Relaxed crystal structures

HgNO2 (P21/c), relaxed in r2SCAN+rVV10:
{"group": "P2_1/c", "cell": {"a": 4.144, "b": 10.734, "c": 6.094, "beta": 108.63}, "sites": [["Hg", "4e", 0.1503, 0.0844, 0.1449], ["O", "4e", 0.3843, 0.2433, 0.3886], ["O", "4e", 0.7696, 0.1064, 0.459], ["N", "4e", 0.6856, 0.2109, 0.5024]]}

HgNO3 (P21/c), relaxed in r2SCAN+rVV10:
{"group": "P2_1/c", "cell": {"a": 4.5, "b": 9.928, "c": 6.561, "beta": 101.37}, "sites": [["Hg", "4e", 0.1276, 0.0809, 0.1394], ["O", "4e", 0.3501, 0.2122, 0.4031], ["O", "4e", 0.6829, 0.058, 0.3736], ["O", "4e", 0.7742, 0.2012, 0.6282], ["N", "4e", 0.6101, 0.1563, 0.4705]]}

Hg(NO3)2 (P21/c), relaxed in r2SCAN+rVV10:
{"group": "P2_1/c", "cell": {"a": 4.6, "b": 8.659, "c": 5.804, "beta": 108.19}, "sites": [["Hg", "2a", 0, 0, 0], ["O", "4e", 0.2438, 0.1664, 0.2431], ["O", "4e", 0.6189, 0.004, 0.2721], ["O", "4e", 0.6963, 0.2139, 0.4873], ["N", "4e", 0.5331, 0.1268, 0.3374]]}

AgNO3 (I-4), relaxed in r2SCAN+rVV10:
{"group": "I-4", "cell": {"a": 7.579, "c": 8.633}, "sites": [["Ag", "8g", -0.04, 0.2969, 0.0321], ["O", "8g", 0.1183, 0.2616, 0.2729], ["O", "8g", 0.2034, -0.0049, 0.2154], ["O", "8g", 0.247, 0.099, 0.4461], ["N", "8g", 0.1899, 0.1178, 0.3117]]}

AuNO3 (I-42m), relaxed in r2SCAN+rVV10:
{"group": "I-42m", "cell": {"a": 8.613, "c": 7.991}, "sites": [["Au", "8f", 0.2338, 0, 0], ["N", "8i", 0.1575, 0.1575, 0.3241], ["O", "8i", 0.1699, 0.1699, 0.4745], ["O", "16j", 0.0608, 0.246, 0.2475]]}

NO3Br (P212121), relaxed in r2SCAN+rVV10:
{"group": "P2_12_12_1", "cell": {"a": 4.043, "b": 7.126, "c": 11.501}, "sites": [["Br", "4a", 0.0171, -0.2583, 0.2705], ["O", "4a", 0.2468, -0.0499, 0.3224], ["O", "4a", 0.015, -0.1014, 0.5036], ["O", "4a", 0.3964, 0.1115, 0.4781], ["N", "4a", 0.2108, -0.0105, 0.4514]]}

HgNO3 (C2/m), relaxed in r2SCAN+rVV10:
{"group": "C2/m", "cell": {"a": 11.34, "b": 4.834, "c": 6.483, "beta": 121.47}, "sites": [["Hg", "4i", 0.036, 0, 0.3452], ["N", "4i", 0.2669, 0, 0.2509], ["O", "4i", 0.1322, 0, 0.1219], ["O", "4i", 0.3228, 0, 0.4751], ["O", "4i", 0.3308, 0, 0.1468]]}

HgNO3 (C2/m), relaxed in r2SCAN+D4:
{"group": "C2/m", "cell": {"a": 11.394, "b": 4.917, "c": 6.483, "beta": 121.09}, "sites": [["Hg", "4i", 0.0386, 0, 0.3485], ["N", "4i", 0.2659, 0, 0.2497], ["O", "4i", 0.1323, 0, 0.1226], ["O", "4i", 0.3214, 0, 0.4731], ["O", "4i", 0.3289, 0, 0.1443]]}
